Relaxed structures from a DFT study of AlCl2I adsorbed on Al/Ni-terminated NiAl(110)

They can include metastable forms and reference structures, such as a clean host or a free molecule. Learned potentials proposed many of the starting structures, and made any amorphous part.

A slab (Al33Cl2INi32), relaxed in rev-vdW-DF2 with the first 32 atoms held:
68
Lattice="9.9787 0 0 -3.3262 9.408 0 0 0 22.5" pbc="T T F"
Ni 0 0 6
Al 2.495 0 6
Ni 4.989 0 6
Al 7.484 0 6
Al -0.832 2.352 6
Ni 1.663 2.352 6
Al 4.158 2.352 6
Ni 6.652 2.352 6
Ni -1.663 4.704 6
Al 0.832 4.704 6
Ni 3.326 4.704 6
Al 5.821 4.704 6
Al -2.495 7.056 6
Ni 0 7.056 6
Al 2.495 7.056 6
Ni 4.989 7.056 6
Al 0.832 1.176 8.037
Ni 3.326 1.176 8.037
Al 5.821 1.176 8.037
Ni 8.316 1.176 8.037
Ni 0 3.528 8.037
Al 2.495 3.528 8.037
Ni 4.989 3.528 8.037
Al 7.484 3.528 8.037
Al -0.832 5.88 8.037
Ni 1.663 5.88 8.037
Al 4.158 5.88 8.037
Ni 6.653 5.88 8.037
Ni -1.663 8.232 8.037
Al 0.832 8.232 8.037
Ni 3.326 8.232 8.037
Al 5.821 8.232 8.037
Al 7.48 0.005 10.041
Ni -1.659 4.716 10.027
Al 0.835 4.699 10.041
Ni 0.006 7.049 10.045
Al 2.501 7.058 10.046
Ni 4.999 7.071 10.024
Al -0.851 9.375 10.014
Ni 1.634 9.405 10.03
Ni 0.002 0.014 10.063
Ni 1.663 2.309 10.056
Al -0.835 2.359 10.051
Al 4.174 2.379 10.07
Ni 6.647 2.368 10.059
Ni 3.337 4.705 10.065
Al 5.816 4.699 10.097
Al -2.496 7.057 10.051
Ni 3.291 1.104 11.92
Ni 8.306 1.183 11.966
Ni -0.001 3.54 11.962
Ni 1.67 5.877 11.965
Ni 6.678 5.916 11.985
Ni -1.662 8.233 11.969
Ni 3.337 8.237 11.963
Al 5.822 1.146 12.106
Al 2.465 3.524 12.107
Ni 4.986 3.537 12.107
Al 4.169 5.92 12.138
Al 7.508 3.549 12.152
Al -0.823 5.884 12.183
Al 0.857 8.215 12.2
Al 5.82 8.241 12.176
Al 0.803 1.198 12.311
Al 3.145 0.915 14.219
I 4.466 3.217 14.818
Cl 1.045 1.223 14.901
Cl 0.721 8.728 15.345

A slab (Al33Cl2INi32), relaxed in rev-vdW-DF2 with the first 32 atoms held:
68
Lattice="9.9787 0 0 -3.3262 9.408 0 0 0 22.5" pbc="T T F"
Ni 0 0 6
Al 2.495 0 6
Ni 4.989 0 6
Al 7.484 0 6
Al -0.832 2.352 6
Ni 1.663 2.352 6
Al 4.158 2.352 6
Ni 6.652 2.352 6
Ni -1.663 4.704 6
Al 0.832 4.704 6
Ni 3.326 4.704 6
Al 5.821 4.704 6
Al -2.495 7.056 6
Ni 0 7.056 6
Al 2.495 7.056 6
Ni 4.989 7.056 6
Al 0.832 1.176 8.037
Ni 3.326 1.176 8.037
Al 5.821 1.176 8.037
Ni 8.316 1.176 8.037
Ni 0 3.528 8.037
Al 2.495 3.528 8.037
Ni 4.989 3.528 8.037
Al 7.484 3.528 8.037
Al -0.832 5.88 8.037
Ni 1.663 5.88 8.037
Al 4.158 5.88 8.037
Ni 6.653 5.88 8.037
Ni -1.663 8.232 8.037
Al 0.832 8.232 8.037
Ni 3.326 8.232 8.037
Al 5.821 8.232 8.037
Ni 0.009 0.016 10.024
Al 7.49 0.003 10.046
Al 4.139 2.32 10.015
Ni 6.624 2.351 10.03
Al 9.143 2.358 10.041
Ni 0.004 7.068 10.027
Al 2.498 7.051 10.041
Ni 1.668 9.401 10.044
Al 2.493 0.001 10.051
Ni 1.665 2.366 10.064
Ni -1.669 4.721 10.059
Al 0.828 4.711 10.051
Ni 3.325 4.662 10.057
Al 5.836 4.731 10.07
Ni 4.999 7.057 10.066
Al 7.478 7.052 10.097
Ni 4.956 3.457 11.922
Ni 3.326 1.176 11.97
Ni 8.325 1.183 11.963
Ni -0.01 3.535 11.966
Ni 1.661 5.893 11.961
Ni 3.331 8.231 11.964
Ni -1.639 8.269 11.985
Al 7.484 3.5 12.107
Al 4.127 5.877 12.109
Ni 6.648 5.893 12.106
Al 5.831 8.275 12.136
Al 0.83 1.185 12.176
Al 5.845 1.161 12.194
Al -0.809 5.901 12.152
Al 0.839 8.237 12.184
Al 2.466 3.55 12.313
Al 4.812 3.282 14.224
I 6.101 5.608 14.812
Cl 2.703 3.579 14.891
Cl 5.721 1.721 15.385

A slab (Al33Cl2INi32), relaxed in rev-vdW-DF2 with the first 32 atoms held:
68
Lattice="9.9787 0 0 -3.3262 9.408 0 0 0 22.5" pbc="T T F"
Ni 0 0 6
Al 2.495 0 6
Ni 4.989 0 6
Al 7.484 0 6
Al -0.832 2.352 6
Ni 1.663 2.352 6
Al 4.158 2.352 6
Ni 6.652 2.352 6
Ni -1.663 4.704 6
Al 0.832 4.704 6
Ni 3.326 4.704 6
Al 5.821 4.704 6
Al -2.495 7.056 6
Ni 0 7.056 6
Al 2.495 7.056 6
Ni 4.989 7.056 6
Al 0.832 1.176 8.037
Ni 3.326 1.176 8.037
Al 5.821 1.176 8.037
Ni 8.316 1.176 8.037
Ni 0 3.528 8.037
Al 2.495 3.528 8.037
Ni 4.989 3.528 8.037
Al 7.484 3.528 8.037
Al -0.832 5.88 8.037
Ni 1.663 5.88 8.037
Al 4.158 5.88 8.037
Ni 6.653 5.88 8.037
Ni -1.663 8.232 8.037
Al 0.832 8.232 8.037
Ni 3.326 8.232 8.037
Al 5.821 8.232 8.037
Ni 4.996 0.002 10.027
Al 9.141 2.345 10.046
Ni 6.651 2.355 10.022
Al 5.816 4.705 10.041
Al 2.505 7.073 10.036
Ni 4.99 7.063 10.027
Ni -3.325 9.406 10.022
Al -0.831 9.405 10.039
Al 7.488 0.006 10.052
Ni 1.669 2.357 10.063
Al 4.159 2.354 10.058
Ni -1.661 4.714 10.062
Al 0.821 4.694 10.054
Ni 3.302 4.705 10.066
Ni 0.002 7.033 10.062
Al -2.495 7.057 10.056
Ni 3.315 1.165 11.96
Ni 8.313 1.177 11.978
Ni -0.019 3.504 11.955
Ni 4.99 3.543 11.962
Ni 1.667 5.893 11.964
Ni 6.644 5.873 11.961
Ni -1.658 8.238 11.958
Ni 3.342 8.257 11.971
Al 4.162 5.891 12.136
Al 0.833 8.242 12.131
Al 0.818 1.159 12.157
Al 5.816 1.187 12.163
Al 7.469 3.516 12.16
Al 5.829 8.232 12.169
Al 2.495 3.53 12.271
Al -0.843 5.885 12.318
Al 1.525 5.856 14.288
Cl -0.699 5.79 14.782
I 2.419 3.489 15.146
Cl 2.378 7.347 15.559

A slab (Al33Cl2INi32), relaxed in rev-vdW-DF2 with the first 32 atoms held:
68
Lattice="9.9787 0 0 -3.3262 9.408 0 0 0 22.5" pbc="T T F"
Ni 0 0 6
Al 2.495 0 6
Ni 4.989 0 6
Al 7.484 0 6
Al -0.832 2.352 6
Ni 1.663 2.352 6
Al 4.158 2.352 6
Ni 6.652 2.352 6
Ni -1.663 4.704 6
Al 0.832 4.704 6
Ni 3.326 4.704 6
Al 5.821 4.704 6
Al -2.495 7.056 6
Ni 0 7.056 6
Al 2.495 7.056 6
Ni 4.989 7.056 6
Al 0.832 1.176 8.037
Ni 3.326 1.176 8.037
Al 5.821 1.176 8.037
Ni 8.316 1.176 8.037
Ni 0 3.528 8.037
Al 2.495 3.528 8.037
Ni 4.989 3.528 8.037
Al 7.484 3.528 8.037
Al -0.832 5.88 8.037
Ni 1.663 5.88 8.037
Al 4.158 5.88 8.037
Ni 6.653 5.88 8.037
Ni -1.663 8.232 8.037
Al 0.832 8.232 8.037
Ni 3.326 8.232 8.037
Al 5.821 8.232 8.037
Al 4.158 2.353 10.048
Ni -1.646 4.709 10.03
Al -2.492 7.053 10.032
Al 2.499 7.059 10.022
Ni 4.981 7.072 10.035
Ni 6.634 9.4 10.03
Al 2.48 0.005 10.069
Ni 6.638 2.347 10.064
Al 9.145 2.349 10.051
Ni 1.675 2.357 10.068
Al 0.829 4.709 10.055
Ni 3.33 4.703 10.064
Al 5.838 4.698 10.061
Ni 0.023 7.056 10.066
Ni 1.647 9.398 10.086
Al 4.156 9.404 10.058
Ni 3.307 1.193 11.993
Ni 8.324 1.175 11.985
Ni -0.011 3.52 11.978
Ni 5.03 3.517 11.998
Ni 1.717 5.939 12.006
Ni 6.703 5.907 11.968
Ni -1.719 8.196 11.963
Ni 3.291 8.165 12.02
Al 5.885 1.11 12.122
Al 0.805 1.158 12.144
Al 2.425 3.599 12.132
Al 4.242 5.856 12.088
Al 7.512 3.538 12.152
Al -0.808 5.869 12.174
Al 5.798 8.231 12.189
Al 0.74 8.266 12.206
Al 2.513 7.025 14.028
I 4.059 2.44 14.228
Cl 0.808 8.079 14.936
Cl 3.787 6.227 15.539

A slab (Al33Cl2INi32), relaxed in rev-vdW-DF2 with the first 32 atoms held:
68
Lattice="9.9787 0 0 -3.3262 9.408 0 0 0 22.5" pbc="T T F"
Ni 0 0 6
Al 2.495 0 6
Ni 4.989 0 6
Al 7.484 0 6
Al -0.832 2.352 6
Ni 1.663 2.352 6
Al 4.158 2.352 6
Ni 6.652 2.352 6
Ni -1.663 4.704 6
Al 0.832 4.704 6
Ni 3.326 4.704 6
Al 5.821 4.704 6
Al -2.495 7.056 6
Ni 0 7.056 6
Al 2.495 7.056 6
Ni 4.989 7.056 6
Al 0.832 1.176 8.037
Ni 3.326 1.176 8.037
Al 5.821 1.176 8.037
Ni 8.316 1.176 8.037
Ni 0 3.528 8.037
Al 2.495 3.528 8.037
Ni 4.989 3.528 8.037
Al 7.484 3.528 8.037
Al -0.832 5.88 8.037
Ni 1.663 5.88 8.037
Al 4.158 5.88 8.037
Ni 6.653 5.88 8.037
Ni -1.663 8.232 8.037
Al 0.832 8.232 8.037
Ni 3.326 8.232 8.037
Al 5.821 8.232 8.037
Ni 0.005 0.011 10.024
Ni 4.98 0.002 10.039
Al -0.827 2.348 10.026
Al 0.825 4.71 10.044
Ni 0.014 7.065 10.023
Al 2.499 7.056 10.027
Al -0.836 9.403 10.042
Al 4.168 9.399 10.04
Ni 1.68 2.356 10.063
Al 4.164 2.354 10.051
Ni 6.635 2.36 10.067
Ni 3.337 4.674 10.087
Al 5.812 4.69 10.103
Ni 8.294 4.71 10.058
Ni 5.005 7.035 10.062
Al -2.484 7.065 10.07
Ni -0.023 3.52 11.943
Ni 3.337 1.163 11.989
Ni 8.347 1.171 11.961
Ni 1.662 5.914 11.956
Ni 6.695 5.939 12.013
Ni 3.339 8.209 11.957
Ni -1.628 8.268 11.992
Al 5.883 1.1 12.117
Ni 4.898 3.378 12.121
Al 7.532 3.484 12.11
Al -0.799 5.901 12.141
Al 4.115 5.905 12.11
Al 5.84 8.262 12.147
Al 0.841 1.175 12.167
Al 2.399 3.57 12.216
Al 0.843 8.237 12.182
Al 3.888 1.98 14.082
I 5.91 4.727 14.253
Cl 2.358 3.317 14.936
Cl 5.067 1.092 15.614
